Relaxed structures from a DFT study of an adlayer of CH3 on Ni-terminated δ-Ni2Si(100) (axes b < a < c)

They can include metastable forms and reference structures, such as a clean host or a free molecule. Learned potentials proposed many of the starting structures, and made any amorphous part.

A slab (C12H36Ni48Si24), relaxed in rev-vdW-DF2 with the first 32 atoms held:
120
Lattice="10.2355 0 0 -0.551 10.2207 0 0 0 22.5" pbc="T T F"
Ni 0.311 1.679 6
Ni 7.85 4.234 6
Ni 5.154 6.789 6
Ni 2.457 9.344 6
Ni 4.737 0.949 6.646
Ni 2.041 3.504 6.646
Ni 9.58 6.059 6.646
Ni 6.883 8.614 6.646
Si 9.008 0.055 6.872
Si 6.311 2.61 6.872
Si 3.615 5.165 6.872
Si 0.918 7.72 6.872
Si 2.542 1.332 7.232
Si -0.155 3.887 7.232
Si 7.384 6.443 7.232
Si 4.687 8.998 7.232
Ni 8.507 2.226 7.459
Ni 5.81 4.782 7.459
Ni 3.114 7.337 7.459
Ni 0.417 9.892 7.459
Ni 6.777 0.401 8.104
Ni 4.081 2.956 8.104
Ni 1.384 5.511 8.104
Ni 8.923 8.067 8.104
Ni 0.762 2.154 8.508
Ni 8.3 4.709 8.508
Ni 5.604 7.264 8.508
Ni 2.907 9.819 8.508
Ni 9.268 0.329 9.154
Ni 6.571 2.884 9.154
Ni 3.874 5.439 9.154
Ni 1.178 7.994 9.154
Si 4.991 1.215 9.339
Si 7.121 8.871 9.309
Si 2.28 3.774 9.354
Si 9.813 6.303 9.389
Si 3.341 7.613 9.746
Si 0.686 10.141 9.75
Si 8.795 2.488 9.803
Si 6.067 5.032 9.764
Ni 2.815 1.618 9.948
Ni 4.93 9.275 9.95
Ni 0.104 4.135 9.993
Ni 7.586 6.692 9.995
Ni 7.201 0.891 10.541
Ni 9.323 8.498 10.529
Ni 4.557 3.373 10.632
Ni 1.758 5.935 10.552
Ni 5.194 6.936 10.947
Ni 0.438 1.68 10.956
Ni 2.579 9.488 10.981
Ni 7.977 4.211 11.06
Ni 4.8 1.022 11.634
Ni 2.167 3.48 11.603
Ni 6.84 8.736 11.571
Ni 9.391 6.099 11.673
Si 9.036 0.117 11.847
Si 3.651 5.207 11.771
Si 0.791 7.647 11.906
Si 6.348 2.624 12.039
Ni 5.87 4.867 12.118
Ni 3.016 7.325 12.125
Ni 0.453 9.839 12.19
Si 2.647 1.286 12.332
Ni 8.501 2.236 12.387
Si 7.378 6.749 12.415
Si 4.668 9.067 12.375
Ni 6.792 0.427 13.028
H 0.759 2.735 12.969
Ni 1.168 5.71 13.019
Ni 8.902 8.417 13.119
Si 9.277 4.387 13.186
Ni 4.383 3.294 13.379
H 1.843 4.112 13.382
C 0.791 3.669 13.569
H 1.177 9.594 13.797
H 5.935 5.034 13.903
C 6.372 6.069 13.881
H 3.007 7.45 13.875
C 3.736 8.317 13.915
H 5.553 6.761 14.07
C 8.778 1.539 14.245
H 3.069 5.305 14.229
C 0.18 9.227 14.193
C 2.656 1.421 14.266
H 9.857 1.699 14.365
H 3.142 9.124 14.352
H 8.608 0.482 14.472
H 1.629 1.349 14.64
H 0.873 3.406 14.631
H 3.244 0.603 14.7
H 3.064 2.354 14.666
H 6.372 2.452 14.682
H 7.037 6.044 14.743
H 4.46 7.977 14.663
C 3.73 4.602 14.752
H 0.504 8.373 14.789
H -0.213 10.01 14.845
C 6.193 0.047 14.863
H 5.139 0.28 15.03
H 8.232 2.138 14.977
C 5.468 2.951 15.025
C 8.672 4.518 14.998
C 1.103 6.198 14.95
H 7.108 8.005 14.976
C 8.172 8.227 14.958
H 7.661 4.136 15.145
H 5.832 9.23 15.144
H 0.122 6.628 15.163
H 4.483 5.193 15.277
H 1.883 6.902 15.271
H 8.727 5.535 15.398
H 6.808 0.692 15.502
H 3.142 4.056 15.504
H 1.212 5.278 15.542
H 8.722 7.413 15.452
H 8.344 9.139 15.543
H 4.871 2.262 15.634
H 5.74 3.813 15.64
H 9.348 3.903 15.608

A slab (C12H36Ni48Si24), relaxed in rev-vdW-DF2 with the first 32 atoms held:
120
Lattice="10.2355 0 0 -0.551 10.2207 0 0 0 22.5" pbc="T T F"
Ni 0.311 1.679 6
Ni 7.85 4.234 6
Ni 5.154 6.789 6
Ni 2.457 9.344 6
Ni 4.737 0.949 6.646
Ni 2.041 3.504 6.646
Ni 9.58 6.059 6.646
Ni 6.883 8.614 6.646
Si 9.008 0.055 6.872
Si 6.311 2.61 6.872
Si 3.615 5.165 6.872
Si 0.918 7.72 6.872
Si 2.542 1.332 7.232
Si -0.155 3.887 7.232
Si 7.384 6.443 7.232
Si 4.687 8.998 7.232
Ni 8.507 2.226 7.459
Ni 5.81 4.782 7.459
Ni 3.114 7.337 7.459
Ni 0.417 9.892 7.459
Ni 6.777 0.401 8.104
Ni 4.081 2.956 8.104
Ni 1.384 5.511 8.104
Ni 8.923 8.067 8.104
Ni 0.762 2.154 8.508
Ni 8.3 4.709 8.508
Ni 5.604 7.264 8.508
Ni 2.907 9.819 8.508
Ni 9.268 0.329 9.154
Ni 6.571 2.884 9.154
Ni 3.874 5.439 9.154
Ni 1.178 7.994 9.154
Si 4.99 1.215 9.339
Si 7.121 8.871 9.309
Si 2.279 3.774 9.351
Si 9.812 6.303 9.39
Si 3.341 7.614 9.746
Si 0.686 10.141 9.75
Si 8.794 2.488 9.803
Si 6.066 5.033 9.765
Ni 2.814 1.619 9.948
Ni 4.93 9.275 9.95
Ni 0.104 4.135 9.995
Ni 7.585 6.692 9.996
Ni 7.2 0.892 10.541
Ni 9.322 8.498 10.529
Ni 4.557 3.375 10.632
Ni 1.757 5.935 10.551
Ni 5.193 6.936 10.947
Ni 0.438 1.682 10.957
Ni 2.578 9.489 10.981
Ni 7.976 4.211 11.059
Ni 4.798 1.024 11.634
Ni 2.166 3.484 11.6
Ni 6.839 8.736 11.571
Ni 9.39 6.099 11.674
Si 9.035 0.118 11.846
Si 3.65 5.208 11.774
Si 0.789 7.646 11.906
Si 6.346 2.625 12.039
Ni 5.87 4.867 12.119
Ni 3.014 7.327 12.125
Ni 0.452 9.838 12.189
Si 2.643 1.288 12.331
Ni 8.499 2.237 12.387
Si 7.377 6.75 12.416
Si 4.667 9.069 12.375
Ni 6.79 0.427 13.029
H 0.754 2.729 12.985
Ni 1.168 5.707 13.018
Ni 8.9 8.42 13.121
Si 9.275 4.387 13.187
Ni 4.377 3.298 13.381
H 1.84 4.104 13.384
C 0.788 3.667 13.577
H 1.172 9.596 13.799
H 5.932 5.038 13.904
C 6.369 6.073 13.881
H 2.99 7.465 13.872
C 3.73 8.322 13.914
H 5.549 6.765 14.066
C 8.769 1.541 14.245
H 3.07 5.316 14.231
C 0.174 9.231 14.195
C 2.654 1.423 14.265
H 9.848 1.704 14.371
H 3.144 9.135 14.352
H 8.602 0.483 14.471
H 1.626 1.352 14.639
H 0.868 3.414 14.642
H 3.242 0.606 14.699
H 3.061 2.358 14.664
H 6.359 2.44 14.685
H 7.031 6.051 14.745
H 4.449 7.972 14.663
C 3.726 4.608 14.753
H 0.497 8.38 14.796
H -0.219 10.018 14.843
C 6.188 0.046 14.863
C 1.096 6.201 14.947
H 5.136 0.288 15.029
H 8.219 2.138 14.976
C 5.46 2.951 15.027
C 8.664 4.519 14.997
H 7.102 8.012 14.976
C 8.167 8.23 14.959
H 7.652 4.139 15.14
H 5.818 9.227 15.142
H 0.114 6.63 15.153
H 4.481 5.195 15.282
H 1.874 6.907 15.268
H 8.72 5.535 15.398
H 6.807 0.684 15.506
H 3.134 4.063 15.503
H 1.204 5.283 15.541
H 8.713 7.414 15.453
H 8.342 9.141 15.546
H 4.858 2.271 15.641
H 5.742 3.814 15.635
H 9.336 3.902 15.609

A slab (C12H36Ni48Si24), relaxed in rev-vdW-DF2 with the first 32 atoms held:
120
Lattice="10.2355 0 0 -0.551 10.2207 0 0 0 22.5" pbc="T T F"
Ni 0.311 1.679 6
Ni 7.85 4.234 6
Ni 5.154 6.789 6
Ni 2.457 9.344 6
Ni 4.737 0.949 6.646
Ni 2.041 3.504 6.646
Ni 9.58 6.059 6.646
Ni 6.883 8.614 6.646
Si 9.008 0.055 6.872
Si 6.311 2.61 6.872
Si 3.615 5.165 6.872
Si 0.918 7.72 6.872
Si 2.542 1.332 7.232
Si -0.155 3.887 7.232
Si 7.384 6.443 7.232
Si 4.687 8.998 7.232
Ni 8.507 2.226 7.459
Ni 5.81 4.782 7.459
Ni 3.114 7.337 7.459
Ni 0.417 9.892 7.459
Ni 6.777 0.401 8.104
Ni 4.081 2.956 8.104
Ni 1.384 5.511 8.104
Ni 8.923 8.067 8.104
Ni 0.762 2.154 8.508
Ni 8.3 4.709 8.508
Ni 5.604 7.264 8.508
Ni 2.907 9.819 8.508
Ni 9.268 0.329 9.154
Ni 6.571 2.884 9.154
Ni 3.874 5.439 9.154
Ni 1.178 7.994 9.154
Si 4.99 1.215 9.339
Si 7.121 8.871 9.308
Si 2.28 3.774 9.351
Si 9.813 6.303 9.39
Si 3.341 7.614 9.746
Si 0.686 10.141 9.749
Si 8.794 2.488 9.803
Si 6.067 5.032 9.765
Ni 2.814 1.619 9.948
Ni 4.929 9.274 9.95
Ni 0.104 4.135 9.993
Ni 7.586 6.692 9.995
Ni 7.2 0.891 10.541
Ni 9.322 8.498 10.53
Ni 4.556 3.373 10.632
Ni 1.758 5.934 10.551
Ni 5.194 6.935 10.947
Ni 0.437 1.68 10.956
Ni 2.577 9.488 10.981
Ni 7.977 4.211 11.06
Ni 4.797 1.024 11.634
Ni 2.165 3.483 11.602
Ni 6.838 8.735 11.57
Ni 9.389 6.1 11.674
Si 9.034 0.117 11.846
Si 3.652 5.207 11.771
Si 0.791 7.647 11.903
Si 6.346 2.624 12.039
Ni 5.871 4.867 12.12
Ni 3.016 7.325 12.125
Ni 0.451 9.837 12.19
Si 2.642 1.287 12.33
Ni 8.498 2.235 12.389
Si 7.375 6.749 12.416
Si 4.667 9.069 12.375
Ni 6.789 0.426 13.029
H 0.76 2.735 12.972
Ni 1.167 5.709 13.018
Ni 8.899 8.418 13.12
Si 9.277 4.387 13.186
Ni 4.376 3.299 13.377
H 1.842 4.111 13.386
C 0.791 3.669 13.572
H 1.173 9.593 13.793
H 5.933 5.036 13.906
C 6.369 6.071 13.884
H 2.989 7.463 13.872
C 3.73 8.319 13.913
H 5.55 6.763 14.071
C 8.773 1.539 14.247
H 3.074 5.32 14.228
C 0.175 9.227 14.193
C 2.654 1.419 14.264
H 9.85 1.712 14.369
H 3.144 9.132 14.351
H 8.615 0.48 14.474
H 1.627 1.347 14.64
H 0.87 3.407 14.635
H 3.242 0.6 14.695
H 3.063 2.352 14.664
H 6.355 2.435 14.682
H 7.035 6.049 14.747
H 4.449 7.969 14.662
C 3.723 4.606 14.751
H 0.503 8.376 14.791
H -0.215 10.013 14.843
C 6.191 0.041 14.863
C 1.096 6.198 14.948
H 5.14 0.284 15.032
H 8.22 2.133 14.978
C 5.458 2.949 15.025
C 8.666 4.515 14.996
H 7.106 8.009 14.978
C 8.172 8.227 14.96
H 7.655 4.133 15.138
H 5.82 9.221 15.14
H 0.115 6.629 15.154
H 4.477 5.185 15.288
H 1.875 6.903 15.269
H 8.722 5.53 15.4
H 6.813 0.677 15.505
H 3.121 4.06 15.492
H 1.202 5.279 15.541
H 8.716 7.408 15.45
H 8.347 9.136 15.549
H 4.854 2.271 15.639
H 5.744 3.811 15.631
H 9.339 3.897 15.605

A slab (C12H36Ni48Si24), relaxed in rev-vdW-DF2 with the first 32 atoms held:
120
Lattice="10.2355 0 0 -0.551 10.2207 0 0 0 22.5" pbc="T T F"
Ni 0.311 1.679 6
Ni 7.85 4.234 6
Ni 5.154 6.789 6
Ni 2.457 9.344 6
Ni 4.737 0.949 6.646
Ni 2.041 3.504 6.646
Ni 9.58 6.059 6.646
Ni 6.883 8.614 6.646
Si 9.008 0.055 6.872
Si 6.311 2.61 6.872
Si 3.615 5.165 6.872
Si 0.918 7.72 6.872
Si 2.542 1.332 7.232
Si -0.155 3.887 7.232
Si 7.384 6.443 7.232
Si 4.687 8.998 7.232
Ni 8.507 2.226 7.459
Ni 5.81 4.782 7.459
Ni 3.114 7.337 7.459
Ni 0.417 9.892 7.459
Ni 6.777 0.401 8.104
Ni 4.081 2.956 8.104
Ni 1.384 5.511 8.104
Ni 8.923 8.067 8.104
Ni 0.762 2.154 8.508
Ni 8.3 4.709 8.508
Ni 5.604 7.264 8.508
Ni 2.907 9.819 8.508
Ni 9.268 0.329 9.154
Ni 6.571 2.884 9.154
Ni 3.874 5.439 9.154
Ni 1.178 7.994 9.154
Si 4.993 1.218 9.364
Si 2.297 3.773 9.364
Si 9.835 6.328 9.364
Si 7.139 8.883 9.364
Si 8.748 2.469 9.766
Si 6.051 5.024 9.766
Si 3.355 7.579 9.766
Si 0.658 10.135 9.766
Ni 2.787 1.593 9.956
Ni 0.09 4.148 9.957
Ni 7.629 6.703 9.957
Ni 4.932 9.258 9.957
Ni 7.187 0.832 10.623
Ni 4.491 3.387 10.623
Ni 1.794 5.942 10.623
Ni 9.333 8.498 10.623
Ni 0.425 1.767 10.953
Ni 7.964 4.322 10.953
Ni 5.267 6.877 10.953
Ni 2.571 9.433 10.953
Ni 4.735 0.976 11.64
Ni 2.038 3.531 11.64
Ni 9.577 6.086 11.64
Ni 6.881 8.642 11.64
Ni 8.513 2.203 12.11
Si 6.269 2.541 12.099
Ni 5.817 4.758 12.111
Si 3.573 5.096 12.099
Ni 3.119 7.313 12.11
Si 0.876 7.651 12.1
Ni 0.424 9.868 12.11
Si 8.415 10.207 12.099
Si 2.627 1.447 12.345
Si -0.069 4.002 12.345
Si 7.469 6.557 12.345
Si 4.773 9.112 12.345
Ni 6.912 0.477 13.334
Ni 4.217 3.032 13.333
Ni 1.52 5.587 13.333
Ni 9.058 8.144 13.332
C 1.904 0.516 13.827
H 8.759 2.165 13.776
C 9.441 3.071 13.827
H 6.065 4.719 13.776
C 6.746 5.626 13.827
H 3.365 7.276 13.776
C 4.048 8.182 13.827
H 0.671 9.83 13.775
H 2.745 0.084 14.375
H 0.046 2.637 14.375
H 7.587 5.195 14.376
H 4.887 7.748 14.376
H 1.355 1.202 14.482
H 8.893 3.758 14.481
H 6.196 6.313 14.482
H 3.499 8.87 14.48
H 9.617 0.277 14.622
H 6.921 2.83 14.627
H 4.225 5.385 14.624
H 1.528 7.939 14.627
H 4.341 0.898 14.74
H 1.642 3.45 14.738
H 9.183 6.009 14.74
H 6.483 8.562 14.739
C 7.049 1.777 14.91
C 4.353 4.333 14.909
C 1.655 6.887 14.91
C 9.193 9.446 14.908
C 4.052 1.922 14.99
C 1.355 4.474 14.989
C 8.894 7.034 14.989
C 6.195 9.586 14.989
H 8.037 1.637 15.367
H 3.021 1.982 15.351
H 5.34 4.193 15.366
H 0.324 4.535 15.35
H 2.643 6.746 15.367
H 7.863 7.094 15.351
H -0.055 9.305 15.365
H 5.164 9.647 15.351
H 8.443 9.187 15.648
H 6.299 1.518 15.652
H 3.603 4.074 15.65
H 0.906 6.626 15.651
H 4.7 2.291 15.783
H 2.003 4.843 15.781
H 9.542 7.404 15.782
H 6.843 9.954 15.782

A slab (C13H39Ni48Si24), relaxed in rev-vdW-DF2 with the first 32 atoms held:
124
Lattice="10.2355 0 0 -0.551 10.2207 0 0 0 22.5" pbc="T T F"
Ni 0.311 1.679 6
Ni 7.85 4.234 6
Ni 5.154 6.789 6
Ni 2.457 9.344 6
Ni 4.737 0.949 6.646
Ni 2.041 3.504 6.646
Ni 9.58 6.059 6.646
Ni 6.883 8.614 6.646
Si 9.008 0.055 6.872
Si 6.311 2.61 6.872
Si 3.615 5.165 6.872
Si 0.918 7.72 6.872
Si 2.542 1.332 7.232
Si -0.155 3.887 7.232
Si 7.384 6.443 7.232
Si 4.687 8.998 7.232
Ni 8.507 2.226 7.459
Ni 5.81 4.782 7.459
Ni 3.114 7.337 7.459
Ni 0.417 9.892 7.459
Ni 6.777 0.401 8.104
Ni 4.081 2.956 8.104
Ni 1.384 5.511 8.104
Ni 8.923 8.067 8.104
Ni 0.762 2.154 8.508
Ni 8.3 4.709 8.508
Ni 5.604 7.264 8.508
Ni 2.907 9.819 8.508
Ni 9.268 0.329 9.154
Ni 6.571 2.884 9.154
Ni 3.874 5.439 9.154
Ni 1.178 7.994 9.154
Si 4.989 1.199 9.287
Si 2.305 3.763 9.291
Si 7.122 8.886 9.332
Si 9.841 6.339 9.44
Si 8.753 2.509 9.768
Si 6.067 5.037 9.781
Si 3.296 7.581 9.793
Si 0.648 10.128 9.8
Ni 2.795 1.572 9.906
Ni 0.122 4.141 9.934
Ni 7.615 6.72 9.951
Ni 4.904 9.232 9.95
Ni 7.203 0.88 10.513
Ni 9.285 8.532 10.536
Ni 4.533 3.346 10.561
Ni 1.807 5.827 10.601
Ni 0.375 1.776 11.03
Ni 8.085 4.457 10.99
Ni 5.118 6.833 11.012
Ni 2.471 9.429 11.066
Ni 4.763 0.882 11.524
Ni 2.152 3.45 11.512
Ni 6.765 8.617 11.571
Ni 9.728 6.214 11.723
Si 8.959 0.111 11.898
Si 6.253 2.465 12.07
Ni 5.876 4.679 12.091
Si 3.622 5.099 12.141
Ni 2.9 7.339 12.125
Si 2.591 1.266 12.28
Ni 8.481 2.373 12.274
Si -0.013 3.962 12.273
Si 7.45 6.511 12.303
Ni 0.332 9.871 12.314
Si 4.625 9.007 12.455
Ni 6.929 0.43 12.953
Si 0.768 7.734 13.037
Ni 8.742 8.222 12.99
Ni 4.219 2.905 13.097
C 6.643 5.735 13.848
C 3.347 5.997 13.816
H 6.066 4.772 13.862
H 3.067 7.075 13.852
H 0.476 1.324 14.108
C 8.215 3.019 14.139
C 0.667 3.989 14.065
H 1.752 4.109 14.095
C 0.346 0.241 14.162
C 3.064 1.287 14.198
H 8.484 4.092 14.221
H 2.873 0.211 14.294
H 6.001 6.503 14.287
H 2.581 5.524 14.428
H 4.296 5.98 14.35
C 4.258 8.889 14.356
H 9.557 0.046 14.477
H 4.105 1.384 14.531
H 7.2 2.907 14.528
H 7.462 5.524 14.544
H 0.478 3.024 14.59
H 0.223 4.859 14.622
H 3.205 8.678 14.556
H 8.885 2.348 14.716
H 4.873 8.101 14.814
C 7.095 0.424 14.912
H 2.395 1.831 14.87
C 8.278 7.857 14.868
H 4.489 9.827 14.854
H 0.479 10.033 14.899
C 4.533 3.509 14.995
C 0.996 7.498 14.954
H 7.193 7.88 14.999
H 8.063 0.806 15.248
H 5.013 4.467 15.207
H 8.671 6.901 15.239
H 6.309 1.076 15.328
H 0.61 6.517 15.262
H 2.015 7.572 15.349
H 6.425 9.631 15.302
H 3.526 3.533 15.443
H 5.114 2.729 15.513
H 0.389 8.236 15.484
H 8.711 8.674 15.459
Ni 9.52 3.851 15.869
H 7.23 4.057 16.654
H 1.499 4.286 16.807
C 8.153 3.736 17.169
C 0.488 4.345 17.248
H 8.073 2.671 17.442
H 0.283 5.376 17.575
H 0.423 3.673 18.114
H 8.301 4.338 18.073

A slab (C13H39Ni48Si24), relaxed in rev-vdW-DF2 with the first 32 atoms held:
124
Lattice="10.2355 0 0 -0.551 10.2207 0 0 0 22.5" pbc="T T F"
Ni 0.311 1.679 6
Ni 7.85 4.234 6
Ni 5.154 6.789 6
Ni 2.457 9.344 6
Ni 4.737 0.949 6.646
Ni 2.041 3.504 6.646
Ni 9.58 6.059 6.646
Ni 6.883 8.614 6.646
Si 9.008 0.055 6.872
Si 6.311 2.61 6.872
Si 3.615 5.165 6.872
Si 0.918 7.72 6.872
Si 2.542 1.332 7.232
Si -0.155 3.887 7.232
Si 7.384 6.443 7.232
Si 4.687 8.998 7.232
Ni 8.507 2.226 7.459
Ni 5.81 4.782 7.459
Ni 3.114 7.337 7.459
Ni 0.417 9.892 7.459
Ni 6.777 0.401 8.104
Ni 4.081 2.956 8.104
Ni 1.384 5.511 8.104
Ni 8.923 8.067 8.104
Ni 0.762 2.154 8.508
Ni 8.3 4.709 8.508
Ni 5.604 7.264 8.508
Ni 2.907 9.819 8.508
Ni 9.268 0.329 9.154
Ni 6.571 2.884 9.154
Ni 3.874 5.439 9.154
Ni 1.178 7.994 9.154
Si 7.122 8.878 9.245
Si 4.997 1.22 9.282
Si 9.838 6.348 9.303
Si 0.672 10.203 9.744
Si 8.862 2.507 9.82
Si 2.277 3.775 9.785
Si 6 5.046 9.775
Si 3.359 7.527 9.777
Ni 0.052 4.234 9.902
Ni 7.635 6.725 9.888
Ni 4.925 9.255 9.898
Ni 2.832 1.524 9.994
Ni 7.278 0.848 10.508
Ni 9.34 8.577 10.533
Ni 4.489 3.356 10.575
Ni 1.751 5.954 10.619
Ni 7.851 4.37 10.921
Ni 5.259 6.913 10.979
Ni 2.599 9.275 10.982
Ni 0.831 2.322 11.269
Ni 4.875 0.936 11.543
Ni 9.511 6.229 11.52
Ni 6.912 8.674 11.491
Si 6.437 2.649 11.733
Si 8.998 0.037 11.946
Si 0.954 7.783 11.882
Ni 0.457 10.101 12.033
Ni 8.726 2.237 12.127
Ni 2.612 4.045 12.235
Ni 5.685 4.833 12.249
Si 7.271 6.51 12.22
Si 2.869 1.658 12.347
Ni 3.122 6.959 12.289
Si 4.789 9.052 12.27
H 9.113 4.931 12.906
Ni 6.976 0.593 13.042
Ni 9.122 8.364 13.063
Ni 4.614 2.852 13.242
Si 0.712 3.384 13.33
C 2.354 0.409 13.698
H 7.557 4.05 13.699
H 0.83 10.066 13.747
H 8.809 2.597 13.777
C 9.833 4.877 13.767
Si 3.968 5.154 13.788
H 2.593 9.891 13.755
H -0.012 5.923 13.888
H 3.257 7.55 13.886
C 4.146 8.258 13.864
C 6.519 4.213 13.967
C 8.159 1.709 14.139
C 7.482 6.995 14.055
Ni 1.788 5.536 14.164
H 7.741 8.056 14.255
H 6.447 6.969 14.411
H 4.95 7.729 14.373
H 6.176 3.291 14.455
H 1.305 7.924 14.505
H 2.311 0.956 14.638
H 3.784 9.023 14.562
H 8.862 1.065 14.655
H 9.25 4.679 14.679
H 6.457 4.988 14.719
H 8.091 6.352 14.694
H 0.373 1.357 14.821
H 7.53 2.217 14.875
H 6.285 9.045 14.935
C 6.089 10.117 14.892
C 0.644 2.399 14.974
C 9.411 8.998 14.952
H 5.588 0.095 15.1
C 4.303 2.246 15.107
H 4.17 1.163 15.152
H 0.106 9.502 15.23
H 8.564 9.633 15.241
C 1.547 7.164 15.258
H 1.573 2.419 15.547
H 3.413 2.725 15.53
H -0.13 2.852 15.609
C 4.547 5.609 15.589
H 9.343 8.08 15.552
H 7.227 0.378 15.684
H 5.16 2.504 15.75
H 5.532 6.075 15.703
H 2.434 7.471 15.824
C 1.715 4.931 16.049
H 3.824 6.283 16.049
H 0.705 7.075 15.951
H 2.308 4.012 16.076
H 4.564 4.679 16.178
H 0.657 4.723 16.255
H 2.096 5.599 16.826

A slab (C13H39Ni48Si24), relaxed in rev-vdW-DF2 with the first 32 atoms held:
124
Lattice="10.2355 0 0 -0.551 10.2207 0 0 0 22.5" pbc="T T F"
Ni 0.311 1.679 6
Ni 7.85 4.234 6
Ni 5.154 6.789 6
Ni 2.457 9.344 6
Ni 4.737 0.949 6.646
Ni 2.041 3.504 6.646
Ni 9.58 6.059 6.646
Ni 6.883 8.614 6.646
Si 9.008 0.055 6.872
Si 6.311 2.61 6.872
Si 3.615 5.165 6.872
Si 0.918 7.72 6.872
Si 2.542 1.332 7.232
Si -0.155 3.887 7.232
Si 7.384 6.443 7.232
Si 4.687 8.998 7.232
Ni 8.507 2.226 7.459
Ni 5.81 4.782 7.459
Ni 3.114 7.337 7.459
Ni 0.417 9.892 7.459
Ni 6.777 0.401 8.104
Ni 4.081 2.956 8.104
Ni 1.384 5.511 8.104
Ni 8.923 8.067 8.104
Ni 0.762 2.154 8.508
Ni 8.3 4.709 8.508
Ni 5.604 7.264 8.508
Ni 2.907 9.819 8.508
Ni 9.268 0.329 9.154
Ni 6.571 2.884 9.154
Ni 3.874 5.439 9.154
Ni 1.178 7.994 9.154
Si 4.979 1.203 9.239
Si 7.142 8.875 9.3
Si 2.273 3.772 9.39
Si 9.839 6.33 9.446
Si 8.758 2.498 9.776
Si 6.061 5.034 9.767
Si 3.319 7.597 9.766
Si 0.655 10.118 9.801
Ni 2.777 1.583 9.931
Ni 4.929 9.245 9.906
Ni 7.628 6.711 9.964
Ni 0.087 4.142 10.058
Ni 7.213 0.86 10.542
Ni 9.327 8.517 10.544
Ni 4.519 3.339 10.555
Ni 1.76 5.93 10.562
Ni 0.396 1.739 11.001
Ni 7.961 4.407 10.968
Ni 5.21 6.863 10.993
Ni 2.46 9.375 11.1
Ni 4.756 0.891 11.453
Ni 6.834 8.65 11.522
Ni 2.1 3.485 11.663
Si 3.678 5.202 11.679
Ni 9.682 6.168 11.745
Si 8.946 0.073 11.97
Si 6.262 2.494 11.976
Ni 8.49 2.294 12.196
Ni 5.81 4.686 12.191
Ni 2.966 7.27 12.233
Si 4.616 8.94 12.239
Si 2.6 1.218 12.28
Si 7.409 6.463 12.35
Ni 0.319 9.881 12.337
Si -0.116 3.966 12.425
Si 0.833 7.729 13.031
Ni 8.755 8.166 12.964
Ni 6.824 0.518 13.062
Ni 4.247 2.851 13.077
H 2.41 4.082 13.505
C 1.328 4.068 13.767
H 7.888 3.338 13.973
C 8.976 3.391 13.98
H 6.112 4.686 14.007
C 6.725 5.626 13.968
H 4.475 6.265 14.024
C 3.466 6.666 14.034
C 3.255 1.054 14.14
C 5.189 9.042 14.075
H 2.646 10.177 14.15
C 0.403 0.362 14.173
H 0.651 1.425 14.155
H 1.098 5.067 14.167
H 5.384 7.985 14.263
H 4.305 1.29 14.399
H 9.183 4.375 14.43
H 2.795 5.909 14.445
H 6.176 9.483 14.362
H 9.588 0.277 14.468
H 1.168 3.267 14.521
H 7.63 5.37 14.525
H 9.398 2.63 14.643
H 6.169 6.356 14.56
H 3.432 7.532 14.694
H 4.441 9.409 14.787
C 6.91 1.34 14.891
H 2.592 1.459 14.912
C 4.298 3.627 14.918
C 8.241 7.962 14.855
H 0.472 10.061 14.905
H 6.868 2.426 14.976
H 4.2 4.709 15.047
C 1.042 7.723 14.958
H 7.168 7.936 15.046
H 1.881 8.378 15.232
H 7.851 0.99 15.347
H 8.685 7.054 15.286
H 3.478 3.058 15.445
H 1.259 6.733 15.381
H 8.654 8.842 15.368
H 6.068 0.926 15.466
H 5.199 3.316 15.471
H 0.154 8.104 15.457
Ni 2.213 4.145 16.094
H -0.058 5.104 16.279
C 0.54 4.441 16.928
H 0.063 3.446 16.982
H 4.123 4.228 17.597
C 3.052 4.424 17.762
H 0.574 4.876 17.934
H 2.898 5.464 18.083
H 2.651 3.739 18.522
